Relaxed surfaces of MgCoAl2 (Cmcm)

Miller indices refer to the conventional cell with roughly a = 3.9 Å, b = 9.2 Å, c = 7.0 Å. A slab's termination, or an adsorbate's site, needn't be the most stable one. Unless it was free, the lattice is the bulk crystal's, which may come from another functional.

A (010) slab (12 Al, 6 Co and 6 Mg atoms), relaxed in r2SCAN:
24
Lattice="3.806 0 0 0 7.0843 0 0 0 27.0533" pbc="T T F"
Mg 0 5.313 7.369
Al 1.903 0.466 8.149
Al 1.903 3.076 8.149
Co 0 1.771 8.784
Co 1.903 5.313 9.039
Al 0 3.953 9.864
Al 0 6.674 9.864
Mg 1.903 1.771 10.766
Mg 1.903 5.313 11.73
Al 0 0.428 12.657
Al 0 3.114 12.657
Co 1.903 1.771 13.379
Co 0 5.313 13.674
Al 1.903 3.97 14.396
Al 1.903 6.656 14.396
Mg 0 1.771 15.323
Mg 0 5.313 16.287
Al 1.903 0.411 17.189
Al 1.903 3.131 17.189
Co 0 1.771 18.014
Co 1.903 5.313 18.269
Al 0 4.008 18.904
Al 0 6.618 18.904
Mg 1.903 1.771 19.684

A (130) slab (20 Al, 10 Co and 10 Mg atoms), relaxed in r2SCAN:
40
Lattice="7.0843 0 0 0 7.3204 0 0 0 25.3123" pbc="T T F"
Mg 5.313 2.939 7.153
Al 4.001 0.117 7.966
Al 6.625 0.117 7.966
Al 0.507 5.067 7.961
Al 3.035 5.067 7.961
Mg 1.771 2.376 8.133
Co 5.313 4.912 8.49
Co 1.771 7.093 8.593
Co 5.313 1.635 9.276
Al 3.985 3.589 10.084
Al 6.642 3.589 10.084
Al 0.425 1.021 10.331
Al 3.117 1.021 10.331
Mg 5.313 6.568 10.28
Mg 1.771 5.678 10.735
Co 1.771 2.918 10.885
Co 5.313 4.677 11.856
Mg 5.313 1.912 12.226
Al 0.38 3.931 12.609
Al 3.162 3.931 12.609
Al 3.922 6.558 12.703
Al 6.705 6.558 12.703
Mg 1.771 1.257 13.086
Co 1.771 5.812 13.456
Co 5.313 0.25 14.428
Mg 5.313 4.81 14.577
Al 3.967 2.148 14.981
Al 6.659 2.148 14.981
Mg 1.771 3.921 15.033
Al 0.443 6.9 15.228
Al 3.099 6.9 15.228
Co 1.771 1.533 16.036
Co 5.313 3.396 16.719
Co 1.771 5.577 16.822
Mg 5.313 0.792 17.179
Al 0.459 3.052 17.347
Al 3.083 3.052 17.347
Al 4.049 5.422 17.352
Al 6.577 5.422 17.352
Mg 1.771 0.23 18.159

A (010) slab with N added as an adsorbate (16 Al, 8 Co, 8 Mg and 1 N atoms), relaxed in RPBE with the first 18 atoms held:
33
Lattice="-7.6728 0 0 -3.8364 -7.2379 0 0 0 22.629" pbc="T T F"
Mg -7.673 -1.809 6.092
Mg -3.836 -1.809 6.092
Al -9.591 -6.762 6.916
Al -5.755 -6.762 6.916
Al -9.591 -4.095 6.916
Al -5.755 -4.095 6.916
Co -7.673 -5.428 7.581
Co -3.836 -5.428 7.581
Co -5.755 -1.809 7.803
Co -1.918 -1.809 7.803
Al -7.673 -3.205 8.67
Al -3.836 -3.205 8.67
Al -7.673 -0.414 8.67
Al -3.836 -0.414 8.67
Mg -9.591 -5.428 9.6
Mg -5.755 -5.428 9.6
Mg -5.755 -1.809 10.529
Mg -1.918 -1.809 10.529
Al -7.638 -6.846 11.471
Al -3.872 -6.846 11.471
Al -7.673 -4.063 11.466
Al -3.836 -4.063 11.466
Co -9.591 -5.469 12.345
Co -5.755 -5.413 12.294
Co -7.726 -1.829 12.562
Co -3.783 -1.829 12.562
Al -5.755 -3.088 13.133
Al -1.918 -3.214 13.235
Al -5.755 -0.489 13.196
Al -1.918 -0.5 13.463
Mg -7.71 -5.48 14.151
Mg -3.799 -5.48 14.151
N -5.755 -6.046 14.255

A (010) slab with N added as an adsorbate (16 Al, 8 Co, 8 Mg and 1 N atoms), relaxed in RPBE with the first 18 atoms held:
33
Lattice="-7.6728 0 0 -3.8364 -7.2379 0 0 0 22.629" pbc="T T F"
Mg -7.673 -1.809 6.092
Mg -3.836 -1.809 6.092
Al -9.591 -6.762 6.916
Al -5.755 -6.762 6.916
Al -9.591 -4.095 6.916
Al -5.755 -4.095 6.916
Co -7.673 -5.428 7.581
Co -3.836 -5.428 7.581
Co -5.755 -1.809 7.803
Co -1.918 -1.809 7.803
Al -7.673 -3.205 8.67
Al -3.836 -3.205 8.67
Al -7.673 -0.414 8.67
Al -3.836 -0.414 8.67
Mg -9.591 -5.428 9.6
Mg -5.755 -5.428 9.6
Mg -5.755 -1.809 10.529
Mg -1.918 -1.809 10.529
Al -7.683 -6.839 11.461
Al -3.826 -6.839 11.461
Al -7.683 -4.017 11.461
Al -3.826 -4.017 11.461
Co -9.591 -5.428 12.164
Co -5.755 -5.428 12.312
Co -7.673 -1.809 12.659
Co -3.836 -1.809 12.659
Al -5.755 -3.141 13.238
Al -1.918 -0.478 13.238
Al -1.918 -3.268 13.385
Al -5.755 -0.351 13.385
N -9.591 -5.428 14.135
Mg -7.552 -5.428 14.133
Mg -3.957 -5.428 14.133
